Relaxed point defects in Sc2HfN3 (Immm)

Each is one defect in a periodic cell, named by the atoms that it adds and removes. Nearby atoms may have rearranged, and its site needn't be the most stable one. Unless it was free, the lattice is the bulk crystal's, which may come from another functional.

One N vacancy (Hf9N26Sc18), relaxed in r2SCAN:
53
Lattice="4.7794 6.7412 4.7789 -4.7794 6.7412 4.7789 -4.7794 -6.7412 4.7789" pbc="T T T"
Sc -1.588 2.243 1.609
Sc 1.593 2.246 1.608
Sc -0.051 0 3.119
N -3.186 -2.247 3.222
N -3.186 2.247 3.222
N 0.006 2.242 3.224
N -4.777 -4.493 4.779
N -1.584 0 4.779
Hf -1.591 2.247 4.779
Hf 1.593 2.355 4.779
N -4.777 4.493 4.779
N -1.596 4.493 4.779
N 1.593 4.488 4.779
Hf -4.773 6.741 4.779
Hf -1.599 6.741 4.779
Hf 1.593 6.741 4.779
N -3.186 -2.247 6.336
N -3.186 2.247 6.336
N 0.006 2.242 6.333
N -3.186 6.741 6.348
Sc -6.322 0 6.439
Sc -3.186 0 6.383
Sc -0.051 0 6.439
Sc -6.367 4.498 6.387
Sc -3.186 4.495 6.387
Sc -0.005 4.498 6.387
N -0.008 6.741 6.353
N 3.194 6.741 6.353
Sc -0.005 8.985 6.387
Sc -4.785 -2.243 7.949
Sc -4.785 2.243 7.949
Sc -1.588 2.243 7.949
Sc -1.542 6.741 7.898
N -7.966 0 7.989
N -4.788 0 7.984
N -1.585 0 7.984
Sc 1.593 2.246 7.95
N -4.773 4.499 8.003
N -1.599 4.499 8.003
Sc 1.593 6.741 7.953
N -1.599 8.983 8.003
N -6.375 2.248 9.558
N -3.186 2.253 9.558
Hf -3.186 4.386 9.558
Hf -6.37 4.495 9.558
Hf -0.003 4.495 9.558
N -0.009 6.741 9.558
Hf -0.003 8.988 9.558
N -4.773 4.499 11.112
N -1.599 4.499 11.112
N -1.599 8.983 11.112
Sc -6.367 4.498 12.728
Sc -3.186 4.495 12.729
